Relaxed point defects in Hf5Si4 (P41212)

Each is one defect in a periodic cell, named by the atoms that it adds and removes. Nearby atoms may have rearranged, and its site needn't be the most stable one. Unless it was free, the lattice is the bulk crystal's, which may come from another functional.

One Si vacancy (Hf40Si31), relaxed in r2SCAN:
71
Lattice="7.0365 7.0365 0 -7.0365 7.0365 0 0 0 12.8378" pbc="T T T"
Hf 1.254 8.312 0.012
Hf -3.474 5.969 0.407
Hf 3.591 5.992 0.459
Si 1.353 3.815 0.837
Si 1.416 10.908 0.818
Si 5.603 8.043 0.94
Si -1.409 8.059 0.928
Hf 0.034 5.966 1.494
Hf -3.51 9.512 1.619
Hf 3.525 9.519 1.638
Hf 0.021 13.039 1.6
Si -2.059 4.539 2.251
Si -2.06 11.566 2.269
Si -4.9 7.374 2.387
Si 2.121 7.367 2.38
Hf -0.013 2.409 2.795
Hf -0.004 9.49 2.778
Hf 2.299 4.748 3.191
Hf -4.737 4.75 3.212
Hf -2.433 7.044 3.627
Hf 4.602 7.047 3.628
Si -0.339 4.923 3.986
Si -0.334 11.947 4.034
Si -4.532 9.107 4.146
Si 2.489 9.117 4.15
Hf -2.482 3.526 4.774
Hf -6 7.032 4.832
Hf 1.031 7.032 4.811
Hf -2.478 10.558 4.802
Si -1.031 1.432 5.482
Si -1.025 8.472 5.485
Si -3.858 5.643 5.606
Si 3.178 5.64 5.592
Hf 1.057 3.503 5.966
Hf 1.067 10.541 5.999
Hf -1.231 5.807 6.404
Hf 5.806 5.805 6.427
Hf -3.53 8.114 6.862
Hf 3.494 8.104 6.854
Si -1.426 3.16 7.205
Si -1.405 10.213 7.247
Si 1.445 6.017 7.313
Si -5.605 6.007 7.361
Hf -0.011 1.034 8.007
Hf -3.518 4.558 8.047
Hf -0.005 8.056 8.017
Hf 3.506 4.558 8.054
Si 2.072 2.498 8.71
Si 2.066 9.532 8.693
Si -2.114 6.696 8.832
Si 4.9 6.694 8.826
Hf -0.017 4.561 9.062
Hf -0.005 11.634 9.215
Hf -2.292 9.341 9.646
Hf 4.726 9.316 9.618
Hf -4.583 7.024 10.072
Hf 2.416 7.026 10.059
Si 0.309 2.159 10.441
Si 0.35 9.156 10.458
Si -2.447 4.942 10.564
Si 4.497 4.984 10.608
Hf 2.364 3.638 11.24
Hf 2.5 10.569 11.209
Hf -0.903 6.958 11.272
Hf 6.012 7.053 11.252
Si 1.025 12.635 11.901
Si 3.854 8.425 12.028
Si -3.151 8.463 12
Hf -1.064 10.577 12.42
Hf -1.133 3.46 12.451
Hf -5.796 8.26 12.824
